Relaxed structures: ZnTe/Zn0.5Cd0.5Se on InP(001)

Each layer is strained to the substrate's lattice, and an alloy is one quasirandom cell.

A superlattice of the two layers (Cd12Se24Te24Zn36), relaxed in r2SCAN:
96
Lattice="8.3226 0 0 0 8.3226 0 0 0 36.5066" pbc="T T T"
Zn 0.02 0.018 0.824
Zn 4.138 0.02 0.791
Zn 0.019 4.135 0.798
Zn 4.138 4.139 0.772
Te 6.232 4.157 2.336
Te 2.088 0.019 2.401
Te 6.232 0.001 2.354
Te 2.087 4.141 2.382
Zn 6.239 2.082 3.926
Zn 2.085 6.239 3.934
Zn 6.237 6.237 3.919
Zn 2.09 2.085 3.975
Te 4.177 2.083 5.527
Te 8.313 2.083 5.519
Te 4.166 6.24 5.509
Te 8.318 6.241 5.502
Zn 4.17 4.168 7.091
Zn 8.319 4.167 7.088
Zn 4.17 8.317 7.09
Zn 8.32 8.318 7.088
Te 2.085 0 8.661
Te 2.084 4.162 8.656
Te 6.244 4.163 8.665
Te 6.243 8.322 8.669
Zn 2.088 2.085 10.236
Zn 6.239 2.085 10.239
Zn 2.088 6.239 10.234
Zn 6.239 6.239 10.237
Te 0.002 2.086 11.804
Te 4.163 2.092 11.824
Te 0.002 6.238 11.798
Te 4.164 6.233 11.817
Zn 4.167 4.167 13.42
Zn 8.321 4.166 13.38
Zn 4.166 8.32 13.378
Zn 8.321 8.319 13.364
Te 6.25 -0.001 14.947
Te 2.075 8.313 14.933
Te 2.062 4.176 14.972
Te 6.265 4.168 14.986
Zn 2.055 2.066 16.503
Zn 6.272 2.067 16.54
Zn 2.052 6.264 16.549
Zn 6.272 6.264 16.553
Te 4.148 2.082 18.031
Te 0.021 2.002 18.125
Te 4.16 6.241 18.072
Te 0.003 6.331 18.171
Zn 0.024 0.028 19.843
Cd 4.127 0.019 19.891
Cd 0.026 4.147 19.878
Cd 4.126 4.142 19.891
Se 6.368 0.106 21.295
Se 6.241 4.066 21.447
Se 1.945 8.321 21.389
Se 2.073 4.167 21.538
Zn 2.04 2.044 22.802
Zn 6.284 2.044 22.804
Zn 2.036 6.281 22.813
Cd 6.291 6.294 22.847
Se 4.158 1.955 24.078
Se 0.004 2.077 24.21
Se 4.036 6.352 24.215
Se 0.131 6.239 24.351
Zn 0.036 0.039 25.612
Zn 4.118 0.037 25.599
Zn 0.034 4.115 25.627
Cd 4.111 4.109 25.615
Se 6.238 0.004 26.875
Se 2.078 0.124 27.005
Se 6.352 4.161 27.012
Se 1.955 4.048 27.143
Zn 2.046 2.039 28.541
Cd 2.034 6.295 28.54
Cd 6.297 2.031 28.56
Cd 6.295 6.295 28.551
Se 4.048 2.07 29.937
Se 0.134 1.942 30.085
Se 4.162 6.241 30.079
Se 0.006 6.364 30.229
Zn 0.046 0.037 31.645
Cd 4.109 0.043 31.622
Cd 0.048 4.107 31.597
Cd 4.103 4.106 31.602
Se 6.342 0.139 33.033
Se 6.238 4.028 33.128
Se 1.978 0.002 33.184
Se 2.075 4.157 33.278
Cd 6.254 6.272 34.499
Zn 2.062 2.056 34.57
Zn 6.262 2.056 34.563
Zn 2.056 6.264 34.566
Se 4.163 2.062 35.898
Se 8.321 2.068 35.94
Se 0.087 6.247 36.019
Se 4.063 6.253 35.977
